Relaxed point defects in HfO2 (Pca21)

Each is one defect in a periodic cell, named by the atoms that it adds and removes. Nearby atoms may have rearranged, and its site needn't be the most stable one. Unless it was free, the lattice is the bulk crystal's, which may come from another functional.

One interstitial Na atom (Hf32NaO64, charge +1), loosely relaxed in r2SCAN:
97
Lattice="10.4936 0 0 5.2468 -10.0611 0 5.2468 0 -10.1195" pbc="T T T"
Hf 16.131 -8.9 -10.093
Hf 10.646 -8.848 -10.086
Hf 18.556 -6.161 -10.101
Hf 10.677 -3.823 -10.095
Hf 15.942 -3.84 -10.102
Hf 13.357 -1.183 -10.094
Hf 8.093 -1.27 -10.048
Na 13.552 -8.661 -9.844
O 14.782 -9.997 -8.881
O 19.899 -9.887 -8.818
O 11.924 -5.175 -8.837
O 17.167 -5.189 -8.834
O 9.303 -4.824 -8.837
O 14.546 -4.82 -8.848
O 12.082 -0.126 -8.836
O 6.854 -0.04 -8.834
O 16.506 -7.857 -8.304
O 11.223 -7.837 -8.28
O 8.61 -7.19 -8.317
O 13.799 -7.193 -8.301
O 6.021 -2.789 -8.347
O 11.255 -2.824 -8.317
O 8.628 -2.21 -8.287
O 13.878 -2.173 -8.283
Hf 10.332 -6.176 -7.563
Hf 15.573 -6.204 -7.591
Hf 7.712 -3.864 -7.557
Hf 12.97 -3.831 -7.553
Hf 18.26 -8.847 -7.533
Hf 5.117 -1.172 -7.541
Hf 10.381 -1.192 -7.54
Hf 12.916 -8.782 -7.33
O 9.08 -9.875 -6.287
O 14.318 -9.898 -6.307
O 6.449 -5.216 -6.308
O 11.719 -5.208 -6.3
O 9.083 -4.833 -6.298
O 14.348 -4.828 -6.305
O 11.716 -0.171 -6.311
O 6.428 -0.134 -6.277
O 7.158 -7.869 -5.763
O 14.972 -7.252 -5.848
O 9.775 -7.207 -5.788
O 7.159 -2.837 -5.782
O 12.411 -2.847 -5.772
O 4.55 -2.174 -5.775
O 9.793 -2.18 -5.741
O 12.367 -7.847 -5.641
Hf 15.912 -8.882 -5.068
Hf 10.614 -8.87 -4.984
Hf 8.049 -6.19 -5.032
Hf 13.322 -6.147 -5.008
Hf 5.433 -3.851 -5.034
Hf 10.672 -3.857 -5.017
Hf 8.051 -1.184 -5.018
Hf 13.297 -1.184 -5.043
O 9.267 -9.877 -3.774
O 14.544 -9.858 -3.782
O 6.689 -5.198 -3.772
O 11.926 -5.214 -3.765
O 14.568 -4.854 -3.775
O 9.304 -4.846 -3.769
O 6.661 -0.177 -3.778
O 11.904 -0.198 -3.789
O 5.955 -7.87 -3.322
O 8.612 -7.217 -3.27
O 3.359 -2.189 -3.26
O 11.196 -7.904 -3.174
O 13.857 -7.192 -3.239
O 5.983 -2.826 -3.25
O 11.221 -2.845 -3.226
O 8.606 -2.146 -3.228
Hf 7.675 -8.881 -2.577
Hf 12.987 -8.886 -2.542
Hf 5.119 -6.221 -2.482
Hf 10.331 -6.22 -2.482
Hf 12.968 -3.855 -2.517
Hf 7.708 -3.814 -2.526
Hf 5.08 -1.155 -2.509
Hf 10.36 -1.147 -2.504
O 9.059 -9.888 -1.27
O 6.46 -5.126 -1.256
O 3.845 -4.827 -1.251
O 9.104 -4.806 -1.263
O 6.514 -0.21 -1.255
O 14.352 -9.844 -1.239
O 11.71 -5.218 -1.238
O 1.216 -0.113 -1.232
O 7.044 -7.665 -0.905
O 12.474 -7.858 -0.737
O 4.535 -7.171 -0.699
O 9.768 -7.226 -0.653
O 1.944 -2.866 -0.725
O 7.209 -2.843 -0.693
O 4.565 -2.177 -0.735
O 9.84 -2.155 -0.713
Hf 8.022 -6.034 -0.02

One interstitial Na atom (Hf32NaO64, charge -1), loosely relaxed in r2SCAN:
97
Lattice="10.4936 0 0 5.2468 -10.0611 0 5.2468 0 -10.1195" pbc="T T T"
Hf 18.555 -6.226 -10.108
Hf 13.353 -1.14 -10.081
Hf 7.945 -1.244 -10.029
O 19.639 -9.69 -8.999
O 12.002 -9.999 -8.901
O 17.131 -5.202 -8.881
O 11.952 -5.133 -8.886
O 9.285 -4.825 -8.9
O 14.555 -4.791 -8.902
O 14.573 -9.869 -8.825
O 11.875 -0.249 -8.844
O 6.226 -2.607 -8.725
O 11.341 -7.628 -8.524
O 13.898 -7.162 -8.359
O 16.459 -7.872 -8.332
O 8.604 -7.189 -8.254
O 11.244 -2.86 -8.298
O 8.62 -2.184 -8.271
O 13.955 -2.175 -8.263
Hf 18.09 -8.93 -7.603
Hf 13.071 -8.824 -7.616
Hf 10.342 -6.083 -7.644
Hf 15.602 -6.116 -7.611
Hf 7.585 -3.852 -7.573
Hf 12.991 -3.849 -7.598
Hf 10.323 -1.202 -7.589
Na 10.277 -8.938 -7.44
Hf 5.212 -1.741 -7.208
O 11.71 -5.213 -6.354
O 8.978 -10.034 -6.312
O 14.315 -9.87 -6.333
O 6.582 -5.378 -6.302
O 14.289 -4.931 -6.325
O 9.101 -4.821 -6.344
O 6.418 -0.174 -6.299
O 11.636 -0.182 -6.317
O 9.836 -7.286 -5.855
O 7.096 -2.734 -5.873
O 7.184 -7.95 -5.753
O 12.405 -7.906 -5.803
O 15.033 -7.229 -5.823
O 12.411 -2.863 -5.801
O 9.777 -2.168 -5.763
O 4.48 -2.199 -5.396
Hf 15.904 -8.867 -5.051
Hf 8.093 -6.249 -5.093
Hf 13.273 -6.248 -5.063
Hf 5.432 -3.954 -5.135
Hf 10.656 -3.863 -5.086
Hf 8.042 -1.126 -5.07
Hf 13.226 -1.188 -5.002
Hf 10.677 -8.911 -4.894
O 14.529 -9.881 -3.816
O 11.883 -5.259 -3.83
O 6.691 -5.241 -3.811
O 9.288 -4.867 -3.822
O 14.523 -4.873 -3.823
O 6.673 -0.196 -3.759
O 11.882 -0.189 -3.779
O 9.279 -9.892 -3.739
O 5.956 -7.891 -3.256
O 8.633 -7.266 -3.31
O 13.834 -7.235 -3.274
O 11.193 -2.886 -3.302
O 8.567 -2.195 -3.304
O 11.233 -7.891 -3.216
O 5.947 -2.897 -3.21
O 3.273 -2.151 -3.141
Hf 12.962 -3.896 -2.574
Hf 10.315 -1.204 -2.57
Hf 7.712 -8.916 -2.524
Hf 12.971 -8.9 -2.493
Hf 5.084 -6.196 -2.544
Hf 10.305 -6.195 -2.534
Hf 7.682 -3.844 -2.535
Hf 5.042 -1.243 -2.478
O 14.341 -9.921 -1.328
O 6.442 -5.21 -1.272
O 11.709 -5.247 -1.295
O 3.829 -4.86 -1.288
O 9.063 -4.88 -1.303
O 1.181 -0.22 -1.278
O 6.451 -0.185 -1.253
O 9.034 -9.897 -1.214
O 12.428 -2.879 -0.86
O 7.164 -7.847 -0.836
O 4.515 -7.214 -0.773
O 9.753 -2.211 -0.805
O 12.419 -7.903 -0.705
O 9.78 -7.222 -0.749
O 7.174 -2.837 -0.711
O 4.527 -2.161 -0.662
Hf 5.447 -8.884 -0.083
Hf 10.7 -3.844 -0.084
Hf 10.638 -8.908 -0.012
Hf 8.023 -6.209 -0.01
Hf 5.441 -3.829 -0.009

One interstitial Na atom (Hf32NaO64, atomic moments summing to 0.7 μB), loosely relaxed in r2SCAN:
97
Lattice="10.4936 0 0 5.2468 -10.0611 0 5.2468 0 -10.1195" pbc="T T T"
Hf 18.563 -6.25 -10.112
Hf 13.271 -6.231 -10.116
Hf 8.003 -1.18 -10.107
Hf 13.359 -1.154 -10.075
O 19.656 -9.724 -8.979
O 17.179 -5.252 -8.878
O 11.954 -5.14 -8.884
O 9.302 -4.82 -8.883
O 14.572 -4.829 -8.869
O 11.867 -0.256 -8.855
O 6.717 -0.039 -8.878
O 14.557 -9.867 -8.847
O 11.353 -7.654 -8.533
O 6.091 -2.842 -8.531
O 16.452 -7.892 -8.345
O 8.624 -7.205 -8.257
O 13.889 -7.19 -8.346
O 11.226 -2.859 -8.306
O 8.595 -2.179 -8.334
O 13.93 -2.177 -8.257
Hf 13.037 -8.853 -7.615
Hf 18.084 -8.946 -7.614
Hf 15.601 -6.181 -7.614
Hf 10.367 -6.094 -7.64
Hf 7.709 -3.881 -7.647
Hf 12.981 -3.844 -7.594
Hf 10.309 -1.2 -7.601
Na 10.235 -8.885 -7.416
Hf 5.192 -1.652 -7.18
O 6.523 -5.244 -6.354
O 8.949 -10.034 -6.324
O 14.294 -9.879 -6.336
O 11.712 -5.204 -6.345
O 14.321 -4.877 -6.326
O 9.095 -4.831 -6.34
O 11.613 -0.174 -6.323
O 6.395 -0.119 -6.285
O 7.014 -2.694 -5.986
O 7.158 -7.908 -5.793
O 12.411 -7.874 -5.805
O 9.834 -7.263 -5.849
O 15.038 -7.209 -5.824
O 12.391 -2.85 -5.801
O 9.737 -2.195 -5.795
O 4.465 -2.178 -5.39
Hf 15.892 -8.864 -5.052
Hf 8.072 -6.237 -5.104
Hf 13.285 -6.218 -5.064
Hf 5.421 -3.931 -5.07
Hf 10.664 -3.858 -5.07
Hf 8.028 -1.143 -5.078
Hf 13.209 -1.184 -4.995
Hf 10.68 -8.86 -4.867
O 9.279 -9.886 -3.756
O 14.527 -9.886 -3.822
O 6.692 -5.233 -3.827
O 11.897 -5.241 -3.818
O 9.288 -4.858 -3.814
O 14.528 -4.86 -3.796
O 6.677 -0.187 -3.765
O 11.875 -0.172 -3.786
O 5.969 -7.878 -3.271
O 8.644 -7.261 -3.342
O 13.843 -7.234 -3.283
O 11.201 -2.873 -3.289
O 8.571 -2.203 -3.321
O 11.247 -7.882 -3.191
O 5.969 -2.889 -3.231
O 3.271 -2.143 -3.123
Hf 10.314 -1.202 -2.564
Hf 7.714 -8.897 -2.546
Hf 12.99 -8.906 -2.496
Hf 5.081 -6.207 -2.532
Hf 10.313 -6.182 -2.525
Hf 7.702 -3.856 -2.527
Hf 12.96 -3.883 -2.531
Hf 5.065 -1.227 -2.506
O 14.359 -9.922 -1.32
O 6.45 -5.217 -1.28
O 11.713 -5.245 -1.286
O 3.837 -4.864 -1.267
O 9.064 -4.887 -1.286
O 1.213 -0.223 -1.289
O 6.468 -0.194 -1.265
O 9.069 -9.878 -1.246
O 7.173 -7.867 -0.832
O 4.531 -7.235 -0.776
O 1.935 -2.874 -0.773
O 9.77 -2.217 -0.791
O 12.43 -7.916 -0.702
O 9.784 -7.223 -0.749
O 7.186 -2.847 -0.715
O 4.551 -2.157 -0.693
Hf 5.448 -8.914 -0.075
Hf 10.688 -3.866 -0.051
Hf 10.654 -8.913 -0.03
Hf 5.456 -3.826 -0.022

One Hf vacancy (Hf31O64), relaxed in r2SCAN:
95
Lattice="-10.4936 0 0 5.2468 10.0611 0 -15.7404 0 -10.1195" pbc="T T T"
Hf -20.878 6.178 -10.107
Hf -15.593 6.166 -10.117
Hf -18.39 3.874 -10.005
O -15.946 1.39 -9.355
O -22.156 0.141 -8.863
O -17.016 5.231 -8.859
O -14.262 9.901 -8.859
O -16.845 0.391 -8.817
O -19.68 4.826 -8.816
O -14.401 4.764 -8.836
O -11.775 5.235 -8.82
O -8.984 9.684 -8.717
O -15.004 7.191 -8.361
O -20.312 2.193 -8.311
O -12.496 2.804 -8.328
O -17.713 2.928 -8.257
O -9.833 7.143 -8.258
O -17.609 7.831 -8.27
O -12.395 7.991 -8.304
O -15.257 1.979 -8.237
Hf -13.288 1.061 -7.613
Hf -18.573 1.212 -7.552
Hf -10.746 3.846 -7.559
Hf -18.566 6.218 -7.578
Hf -13.292 6.233 -7.591
Hf -15.901 8.851 -7.586
Hf -10.592 8.883 -7.587
Hf -15.971 3.925 -7.543
O -17.17 0.194 -6.336
O -11.924 0.162 -6.342
O -9.326 4.826 -6.317
O -14.56 4.881 -6.305
O -17.168 5.218 -6.322
O -11.961 5.207 -6.298
O -14.546 9.88 -6.343
O -9.295 9.868 -6.259
O -13.884 2.201 -5.872
O -8.611 2.177 -5.779
O -16.465 2.862 -5.775
O -11.242 2.85 -5.766
O -13.831 7.227 -5.798
O -8.575 7.192 -5.776
O -11.199 7.895 -5.783
O -5.934 7.888 -5.764
Hf -10.345 1.147 -5.063
Hf -7.701 3.83 -5.05
Hf -10.343 6.228 -5.08
Hf -12.957 8.908 -5.053
Hf -15.598 1.166 -5.04
Hf -12.994 3.825 -5.044
Hf -5.067 6.232 -4.997
Hf -7.697 8.871 -5.032
O -11.723 0.189 -3.82
O -6.466 0.155 -3.797
O -9.086 4.836 -3.808
O -3.824 4.83 -3.76
O -11.699 5.238 -3.784
O -6.468 5.205 -3.794
O -9.088 9.849 -3.777
O -3.877 9.882 -3.833
O -9.815 2.168 -3.283
O -4.524 2.169 -3.259
O -7.16 2.819 -3.277
O -9.782 7.193 -3.268
O -7.137 7.849 -3.273
O -1.937 7.85 -3.265
O -12.375 2.836 -3.229
O -4.52 7.168 -3.176
Hf -10.597 3.904 -2.673
Hf -13.263 1.13 -2.534
Hf -5.452 3.821 -2.532
Hf -8.031 6.212 -2.535
Hf -2.799 6.187 -2.465
Hf -5.393 8.938 -2.459
Hf -0.195 8.874 -2.541
Hf -8.123 1.149 -2.427
O -12.008 0.047 -1.351
O -9.343 4.85 -1.284
O -6.701 5.191 -1.26
O -3.847 9.631 -1.348
O 1.17 9.848 -1.255
O -6.615 0.199 -1.241
O -4.092 4.804 -1.239
O -1.402 4.833 -1.227
O -8.617 2.271 -0.842
O -0.763 7.766 -0.802
O -3.206 2.14 -0.692
O -5.92 2.851 -0.697
O 1.911 7.193 -0.728
O -5.941 7.857 -0.694
O -3.277 7.043 -0.6
Hf -5.074 1.145 -0.002
Hf -7.752 3.793 -0.016
Hf -2.49 8.877 -0.011
Hf 2.784 8.872 -0.048
